Relaxed structures: P4/mmm TiAlN2(001) [rock salt (100)] on Fm-3m Au(100)

1 cell of TiAlN2(001) on 1 of Au(100), with [010] along [011]; the film is strained by −0.5% and −0.5% in the plane and +0.7% along its normal. The learned potential PET-MAD placed the film on the substrate, for up to three pairs of terminations. DFT then relaxed up to 6 Å on each side of the interface, with the rest of the substrate held and the rest of the film rigid, and the same atoms of each slab alone.

The strained slab of P4/mmm TiAlN2(001) [rock salt (100)] alone (3 Al, 6 N and 3 Ti atoms), relaxed in r2SCAN+rVV10:
12
Lattice="2.9074 0 0 0 2.9074 0 0 0 24" pbc="T T F"
Ti 1.627 1.437 6.74
N 0.174 2.891 6.7
N 1.627 1.437 8.79
Al 0.174 2.891 8.797
Ti 1.627 1.437 10.898
N 0.174 2.891 10.893
N 1.627 1.437 12.992
Al 0.174 2.891 12.992
Ti 1.627 1.437 15.085
N 0.173 2.89 15.08
Al 0.173 2.893 17.166
N 1.623 1.438 17.253

The interface (3 Al, 6 Au, 6 N and 3 Ti atoms), relaxed in r2SCAN+rVV10:
18
Lattice="2.9074 0 0 0 2.9074 0 0 0 38.4" pbc="T T F"
Au 1.456 1.448 7.396
Au 0.001 2.9 9.433
Au 1.46 1.457 11.501
Au 0.004 0.004 13.543
Au 1.454 1.457 15.573
Au 2.904 0.003 17.659
Al 2.881 2.901 20.16
N 1.429 1.448 20.558
Ti 1.428 1.447 22.529
N 2.881 2.901 22.722
Al 2.881 2.901 24.73
N 1.428 1.447 24.792
Ti 1.428 1.447 26.884
N 2.881 2.901 26.884
N 1.427 1.447 28.97
Al 2.881 2.901 28.97
Ti 1.422 1.446 30.984
N 2.875 2.9 31.038

The strained slab of P4/mmm TiAlN2(001) [rock salt (100)] alone (3 Al, 6 N and 3 Ti atoms), relaxed in r2SCAN+rVV10:
12
Lattice="2.9074 0 0 0 2.9074 0 0 0 24" pbc="T T F"
N 1.427 1.443 6.71
Al 2.881 2.897 6.816
Ti 1.428 1.443 8.884
N 2.881 2.897 8.886
N 1.428 1.443 11.004
Al 2.882 2.897 10.989
Ti 1.428 1.443 13.096
N 2.882 2.896 13.096
N 1.427 1.443 15.182
Al 2.882 2.897 15.182
Ti 1.422 1.441 17.197
N 2.876 2.896 17.25
